Relaxed surfaces of KBe4P3 (P4/mmm)

Miller indices refer to the conventional cell with roughly a = 3.6 Å, c = 9.5 Å. A slab's termination, or an adsorbate's site, needn't be the most stable one. Unless it was free, the lattice is the bulk crystal's, which may come from another functional.

A (102) slab (16 Be, 4 K and 12 P atoms), relaxed in r2SCAN:
32
Lattice="3.6379 0 0 0 11.9728 0 0 0 25.9361" pbc="T T F"
Be 1.819 2.728 8.329
Be 0 6.014 8.31
P 1.819 0.664 8.518
P 0 3.81 8.574
P 1.819 6.953 8.617
K 0 9.8 8.571
Be 0 1.517 9.277
Be 1.819 5.071 9.593
Be 1.819 0.455 10.687
Be 0 3.808 10.915
P 1.819 10.403 11.39
P 0 1.576 11.541
K 0 7.556 11.488
P 1.819 4.706 11.682
Be 0 11.315 12.1
Be 1.819 2.683 12.398
Be 1.819 10.209 13.538
Be 0 1.577 13.836
P 1.819 8.186 14.254
K 0 5.336 14.448
P 0 11.316 14.395
P 1.819 2.489 14.546
Be 0 9.084 15.021
Be 1.819 0.465 15.249
Be 1.819 7.822 16.343
Be 0 11.375 16.659
P 1.819 5.939 17.319
P 1.819 0.255 17.418
K 0 3.092 17.365
P 0 9.082 17.362
Be 0 6.878 17.626
Be 1.819 10.164 17.607

A (001) slab (16 Be, 4 K and 12 P atoms), relaxed in r2SCAN:
32
Lattice="5.1448 0 0 0 5.1448 0 0 0 34.577" pbc="T T F"
K 0 0 8.188
P 2.572 0 9.968
P 0 2.572 9.968
Be 1.302 1.302 11.122
Be 3.843 1.302 11.122
Be 1.302 3.843 11.122
Be 3.843 3.843 11.122
P 0 0 12.523
P 2.572 2.572 12.538
Be 1.282 1.282 13.937
Be 3.863 1.282 13.937
Be 1.282 3.863 13.937
Be 3.863 3.863 13.937
P 2.572 0 15.093
P 0 2.572 15.093
K 0 0 17.292
K 2.572 2.572 17.285
P 2.572 0 19.484
P 0 2.572 19.484
Be 1.29 1.29 20.64
Be 3.855 1.29 20.64
Be 1.29 3.855 20.64
Be 3.855 3.855 20.64
P 0 0 22.039
P 2.572 2.572 22.054
Be 1.27 1.27 23.455
Be 3.875 1.27 23.455
Be 1.27 3.875 23.455
Be 3.875 3.875 23.455
P 2.572 0 24.609
P 0 2.572 24.609
K 2.572 2.572 26.389

A (103) slab (40 Be, 10 K and 30 P atoms), relaxed in r2SCAN:
80
Lattice="7.2758 0 0 0 14.4748 0 0 0 27.5086" pbc="T T F"
K 0 0.419 7.805
P 1.822 2.896 8.24
P 5.454 2.896 8.24
Be 1.816 4.94 8.495
Be 5.46 4.94 8.495
P 0 5.961 8.934
P 3.638 5.953 8.93
Be 3.638 8.146 9.131
Be 0 8.157 9.137
Be 3.638 3.533 9.152
Be 0 3.581 9.162
P 1.821 9.009 9.621
P 5.454 9.009 9.621
Be 1.819 6.956 10.179
Be 5.457 6.956 10.179
K 3.638 11.761 10.186
Be 1.825 2.186 10.291
Be 5.451 2.186 10.291
K 0 11.669 10.318
P 1.805 0.048 10.594
P 5.471 0.048 10.594
Be 0 5.437 11.22
Be 3.638 5.436 11.21
Be 3.638 0.801 11.446
P 0 3.116 11.379
P 3.638 3.108 11.37
Be 0 0.814 11.503
P 1.821 6.158 12.147
P 5.454 6.158 12.147
Be 1.815 4.025 12.43
Be 5.461 4.025 12.43
K 3.638 9.005 12.54
K 0 8.967 12.57
Be 1.81 13.935 12.682
Be 5.465 13.935 12.682
P 1.819 11.81 13.012
P 5.457 11.81 13.012
Be 0 2.669 13.627
Be 3.638 2.668 13.62
P 3.638 0.379 13.736
P 0 0.382 13.772
Be 0 12.567 13.889
Be 3.638 12.566 13.882
P 1.819 3.425 14.497
P 5.457 3.425 14.497
Be 1.828 1.3 14.827
Be 5.448 1.3 14.827
K 3.638 6.268 14.939
K 0 6.231 14.968
Be 1.823 11.21 15.078
Be 5.453 11.21 15.078
P 1.817 9.077 15.361
P 5.459 9.077 15.361
Be 3.638 14.421 16.006
P 0 12.127 16.138
P 3.638 12.12 16.13
Be 0 14.434 16.063
Be 0 9.8 16.299
Be 3.638 9.798 16.289
P 1.833 0.712 16.915
P 5.442 0.712 16.915
K 3.638 3.566 17.191
Be 1.813 13.049 17.218
Be 5.463 13.049 17.218
K 0 3.474 17.323
Be 1.819 8.279 17.33
Be 5.457 8.279 17.33
P 1.816 6.226 17.888
P 5.459 6.226 17.888
Be 3.638 11.654 18.346
Be 0 7.089 18.378
Be 3.638 7.079 18.372
Be 0 11.702 18.357
P 0 9.282 18.578
P 3.638 9.274 18.574
Be 1.822 10.295 19.014
Be 5.454 10.295 19.014
P 1.816 12.339 19.269
P 5.46 12.339 19.269
K 3.638 0.342 19.703

A (311) slab (40 Be, 10 K and 30 P atoms), relaxed in r2SCAN with the first 29 atoms held:
80
Lattice="10.1806 0 0 3.8998 10.8228 0 0 0 26.8119" pbc="T T F"
Be 6.403 0.75 11.375
Be 8.353 6.161 11.375
P 3.997 5.897 11.469
P 8.34 10.446 11.777
P 8.784 4.172 12.085
Be 4.427 3.907 12.179
Be 6.377 9.319 12.179
K 12.781 8.846 12.348
Be 7.053 2.961 12.517
Be 9.003 8.372 12.517
P 2.697 2.697 12.612
P 7.04 7.246 12.919
P 7.484 0.972 13.227
Be 3.127 0.707 13.321
Be 5.077 6.119 13.321
K 11.481 5.646 13.49
Be 7.703 5.172 13.659
Be 9.653 10.584 13.659
P 5.297 10.32 13.754
P 5.74 4.046 14.061
P 10.084 8.595 14.369
Be 3.777 2.919 14.464
Be 5.727 8.33 14.464
K 10.181 2.446 14.632
Be 6.403 1.972 14.801
Be 8.353 7.384 14.801
P 3.997 7.12 14.896
P 4.44 0.846 15.203
P 8.784 5.395 15.511
K 10.199 0.738 7.616
P 4.534 4.639 7.863
Be 6.617 4.469 8.141
P 8.361 3.262 8.338
P 8.256 9.004 8.269
Be 5.009 0.141 8.68
Be 4.491 2.852 8.835
K 2.783 7.486 8.828
P 3.13 1.311 8.946
Be 6.558 8.162 9.118
Be 7.066 1.914 9.186
Be 8.797 7.345 9.404
P 11.007 10.69 9.419
P 7.054 6.144 9.572
K 11.558 4.261 9.864
Be 5.063 4.973 9.891
Be 7.074 10.226 9.887
Be 7.768 4.007 10.242
Be 9.567 9.31 10.189
P 5.213 9.182 10.31
P 5.746 2.845 10.692
P 10.165 7.365 10.938
Be 3.818 1.715 11.028
Be 5.694 7.139 11.051
K 10.131 1.239 11.307
Be 4.364 5.135 15.608
Be 6.401 10.488 15.642
Be 7.094 4.149 15.942
P 2.594 3.91 16.022
Be 8.943 9.562 15.963
P 7.03 8.428 16.25
K 12.875 9.999 16.321
P 7.559 2.118 16.624
Be 3.212 1.969 16.793
Be 5.014 7.261 16.754
Be 5.733 1.051 17.127
Be 7.706 6.284 17.095
P 5.714 5.139 17.376
P 1.789 0.576 17.529
Be 3.985 3.924 17.548
K 11.341 7.011 17.557
Be 6.206 3.123 17.827
Be 5.705 9.361 17.824
P 9.63 9.962 18.016
Be 8.278 8.426 18.14
Be 3.865 0.297 18.281
K 9.953 3.432 18.431
P 4.418 8.014 18.634
P 4.52 2.268 18.683
Be 6.155 6.845 18.852
P 8.235 6.631 19.102

A (101) slab (32 Be, 8 K and 24 P atoms), relaxed in r2SCAN:
64
Lattice="7.2758 0 0 0 10.1806 0 0 0 29.1508" pbc="T T F"
K 0 10.018 7.785
Be 3.638 6.527 8.534
Be 0 6.497 8.563
P 1.811 7.484 8.579
P 5.464 7.484 8.579
P 0 4.462 9.415
P 3.638 4.476 9.408
Be 1.82 3.385 9.505
Be 5.456 3.385 9.505
Be 1.815 5.975 10.039
Be 5.461 5.975 10.039
P 1.807 1.455 10.24
P 5.469 1.455 10.24
Be 0 2.51 10.744
Be 3.638 2.483 10.707
K 3.638 8.978 10.909
K 0 8.866 11.189
Be 0 5.127 11.672
Be 3.638 5.128 11.658
P 1.82 6.202 12.146
P 5.456 6.202 12.146
Be 1.812 1.837 12.394
Be 5.463 1.837 12.394
P 3.638 3.15 12.874
P 0 3.158 12.895
Be 1.821 4.461 13.401
Be 5.455 4.461 13.401
P 1.816 0.098 13.638
P 5.459 0.098 13.638
Be 0 1.176 14.066
Be 3.638 1.17 14.051
K 3.638 7.608 14.525
K 0 7.553 14.626
Be 0 3.811 15.1
Be 3.638 3.805 15.085
P 1.822 4.883 15.513
P 5.454 4.883 15.513
Be 1.817 0.52 15.75
Be 5.459 0.52 15.75
P 0 1.831 16.277
P 3.638 1.823 16.256
Be 1.825 3.144 16.757
Be 5.45 3.144 16.757
P 1.818 8.959 17.005
P 5.458 8.959 17.005
Be 0 10.033 17.492
Be 3.638 10.035 17.479
K 3.638 6.295 17.962
K 0 6.184 18.241
Be 0 2.498 18.444
Be 3.638 2.471 18.407
P 1.831 3.526 18.911
P 5.445 3.526 18.911
Be 1.823 9.187 19.112
Be 5.453 9.187 19.112
Be 1.818 1.596 19.646
Be 5.458 1.596 19.646
P 0 0.505 19.743
P 3.638 0.519 19.736
P 1.827 7.678 20.571
P 5.449 7.678 20.571
Be 0 8.634 20.616
Be 3.638 8.664 20.587
K 3.638 5.143 21.366

A (310) slab (36 Be, 9 K and 27 P atoms), relaxed in r2SCAN with the first 28 atoms held:
72
Lattice="9.5085 0 0 0 11.504 0 0 0 25.9136" pbc="T T F"
Be 3.348 5.177 11.231
Be 6.16 5.177 11.231
Be 3.348 10.929 11.231
Be 6.16 10.929 11.231
P 2.191 3.451 11.806
P 7.317 3.451 11.806
K 0 9.203 11.806
P 4.754 9.203 11.806
Be 3.348 1.726 12.382
Be 6.16 1.726 12.382
Be 3.348 7.478 12.382
Be 6.16 7.478 12.382
P 2.191 0 12.957
P 7.317 0 12.957
K 0 5.752 12.957
P 4.754 5.752 12.957
Be 3.348 4.026 13.532
Be 6.16 4.026 13.532
Be 3.348 9.778 13.532
Be 6.16 9.778 13.532
K 0 2.301 14.107
P 4.754 2.301 14.107
P 2.191 8.053 14.107
P 7.317 8.053 14.107
Be 3.348 0.575 14.682
Be 6.16 0.575 14.682
Be 3.348 6.327 14.682
Be 6.16 6.327 14.682
P 2.704 2.433 8.12
P 6.805 2.433 8.119
Be 4.754 2.927 8.147
K 0 8.649 8.111
P 4.754 7.809 8.269
Be 4.754 9.869 8.698
Be 3.365 0.751 9.037
Be 6.143 0.752 9.037
K 0.002 4.405 9.246
P 2.636 10.334 9.221
P 6.872 10.335 9.22
Be 3.563 6.431 9.276
Be 5.946 6.432 9.276
P 4.754 4.706 9.58
Be 3.307 2.949 10.078
Be 6.202 2.95 10.077
Be 3.428 8.541 10.053
Be 6.08 8.542 10.053
K -0.001 1.099 10.165
P 2.113 6.928 10.653
P 7.396 6.929 10.653
P 4.754 1.154 10.753
P 4.754 10.35 15.16
P 2.113 4.575 15.26
P 7.396 4.576 15.26
K 0.001 10.405 15.749
Be 3.307 8.554 15.836
Be 6.201 8.555 15.835
Be 3.428 2.962 15.861
Be 6.08 2.963 15.861
P 4.754 6.798 16.334
Be 3.563 5.072 16.638
Be 5.946 5.073 16.638
P 2.637 1.169 16.693
P 6.872 1.17 16.693
K 9.507 7.099 16.668
Be 3.365 10.752 16.876
Be 6.144 10.753 16.877
Be 4.754 1.635 17.216
P 4.754 3.695 17.644
K 0 2.855 17.802
Be 4.754 8.577 17.767
P 2.704 9.071 17.795
P 6.805 9.071 17.794
